Relaxed structures: Ta2Nb7

In Ta2Nb7 at 2 GPa, every Ta atom was replaced by Ti or V. Each began in the structure of Ta2Nb7, and the atoms and the lattice relaxed at 2 GPa within its symmetry.

Ta2Nb7 (C2/m), at 2 GPa, relaxed in r2SCAN (our DFT code):
{"group": "C2/m", "cell": {"a": 13.687, "b": 4.644, "c": 5.42, "beta": 111.27}, "sites": [["Nb", "2a", 0, 0, 0], ["Nb", "4i", 0.0537, 0.5, 0.7763], ["Nb", "4i", 0.1658, 0.5, 0.3306], ["Nb", "4i", 0.2248, 0, 0.12], ["Ta", "4i", 0.112, 0, 0.5602]]}

Ta2Nb7 (C2/m), at 2 GPa, relaxed in PBEsol (our DFT code):
{"group": "C2/m", "cell": {"a": 13.486, "b": 4.614, "c": 5.386, "beta": 111.14}, "sites": [["Nb", "2a", 0, 0, 0], ["Nb", "4i", 0.054, 0.5, 0.7767], ["Nb", "4i", 0.1657, 0.5, 0.3306], ["Nb", "4i", 0.2243, 0, 0.1184], ["Ta", "4i", 0.112, 0, 0.5595]]}

Ta2Nb7 (C2/m), at 2 GPa, relaxed in SG4 (VASP):
{"group": "C2/m", "cell": {"a": 13.518, "b": 4.611, "c": 5.387, "beta": 111.14}, "sites": [["Nb", "2a", 0, 0, 0], ["Nb", "4i", 0.054, 0.5, 0.7767], ["Nb", "4i", 0.1657, 0.5, 0.3303], ["Nb", "4i", 0.2243, 0, 0.1185], ["Ta", "4i", 0.1121, 0, 0.5594]]}

Ta2Nb7 (C2/m), at 2 GPa, relaxed in r2SCAN+SOC (our DFT code):
{"group": "C2/m", "cell": {"a": 13.669, "b": 4.646, "c": 5.425, "beta": 111.3}, "sites": [["Nb", "2a", 0, 0, 0], ["Nb", "4i", 0.0536, 0.5, 0.776], ["Nb", "4i", 0.1658, 0.5, 0.3305], ["Nb", "4i", 0.2248, 0, 0.1199], ["Ta", "4i", 0.112, 0, 0.5601]]}

Ta2Nb7 (C2/m), at 2 GPa, relaxed in HSE06 (our DFT code):
{"group": "C2/m", "cell": {"a": 13.689, "b": 4.644, "c": 5.389, "beta": 111.55}, "sites": [["Nb", "2a", 0, 0, 0], ["Nb", "4i", 0.0531, 0.5, 0.7768], ["Nb", "4i", 0.1654, 0.5, 0.33], ["Nb", "4i", 0.2257, 0, 0.1238], ["Ta", "4i", 0.1126, 0, 0.5631]]}

Ti2Nb7 (C2/m), at 2 GPa, relaxed in r2SCAN (our DFT code):
{"group": "C2/m", "cell": {"a": 13.519, "b": 4.632, "c": 5.434, "beta": 111.48}, "sites": [["Nb", "2a", 0, 0, 0], ["Nb", "4i", 0.052, 0.5, 0.7766], ["Nb", "4i", 0.164, 0.5, 0.3304], ["Nb", "4i", 0.2277, 0, 0.1297], ["Ti", "4i", 0.1136, 0, 0.5685]]}

Ti2Nb7 (C2/m), at 2 GPa, relaxed in PBEsol (our DFT code):
{"group": "C2/m", "cell": {"a": 13.313, "b": 4.596, "c": 5.388, "beta": 111.25}, "sites": [["Nb", "2a", 0, 0, 0], ["Nb", "4i", 0.0525, 0.5, 0.7771], ["Nb", "4i", 0.1641, 0.5, 0.3314], ["Nb", "4i", 0.2268, 0, 0.1278], ["Ti", "4i", 0.1138, 0, 0.5674]]}

Ti2Nb7 (C2/m), at 2 GPa, relaxed in r2SCAN+SOC (our DFT code):
{"group": "C2/m", "cell": {"a": 13.513, "b": 4.633, "c": 5.436, "beta": 111.47}, "sites": [["Nb", "2a", 0, 0, 0], ["Nb", "4i", 0.052, 0.5, 0.7764], ["Nb", "4i", 0.1641, 0.5, 0.3304], ["Nb", "4i", 0.2276, 0, 0.1292], ["Ti", "4i", 0.1136, 0, 0.5679]]}

V2Nb7 (C2/m), at 2 GPa, relaxed in r2SCAN (our DFT code):
{"group": "C2/m", "cell": {"a": 13.41, "b": 4.531, "c": 5.35, "beta": 111.23}, "sites": [["Nb", "2a", 0, 0, 0], ["Nb", "4i", 0.0548, 0.5, 0.7696], ["Nb", "4i", 0.1678, 0.5, 0.3404], ["Nb", "4i", 0.2225, 0, 0.1101], ["V", "4i", 0.1073, 0, 0.5562]]}

V2Nb7 (C2/m), at 2 GPa, relaxed in PBEsol (our DFT code):
{"group": "C2/m", "cell": {"a": 13.194, "b": 4.515, "c": 5.31, "beta": 111.24}, "sites": [["Nb", "2a", 0, 0, 0], ["Nb", "4i", 0.0547, 0.5, 0.77], ["Nb", "4i", 0.1679, 0.5, 0.3397], ["Nb", "4i", 0.2224, 0, 0.1107], ["V", "4i", 0.1076, 0, 0.5559]]}

V2Nb7 (C2/m), at 2 GPa, relaxed in SG4 (VASP):
{"group": "C2/m", "cell": {"a": 13.227, "b": 4.512, "c": 5.309, "beta": 111.23}, "sites": [["Nb", "2a", 0, 0, 0], ["Nb", "4i", 0.0548, 0.5, 0.7702], ["Nb", "4i", 0.1679, 0.5, 0.3396], ["Nb", "4i", 0.2223, 0, 0.1102], ["V", "4i", 0.1077, 0, 0.5557]]}

V2Nb7 (C2/m), at 2 GPa, relaxed in r2SCAN+SOC (our DFT code):
{"group": "C2/m", "cell": {"a": 13.406, "b": 4.532, "c": 5.352, "beta": 111.24}, "sites": [["Nb", "2a", 0, 0, 0], ["Nb", "4i", 0.0548, 0.5, 0.7696], ["Nb", "4i", 0.1679, 0.5, 0.3404], ["Nb", "4i", 0.2224, 0, 0.1099], ["V", "4i", 0.1073, 0, 0.5559]]}

V2Nb7 (C2/m), at 2 GPa, relaxed in HSE06 (our DFT code):
{"group": "C2/m", "cell": {"a": 13.617, "b": 4.308, "c": 5.435, "beta": 109.69}, "sites": [["Nb", "2a", 0, 0, 0], ["Nb", "4i", 0.0563, 0.5, 0.7668], ["Nb", "4i", 0.1677, 0.5, 0.3431], ["Nb", "4i", 0.2211, 0, 0.1065], ["V", "4i", 0.1074, 0, 0.5532]]}
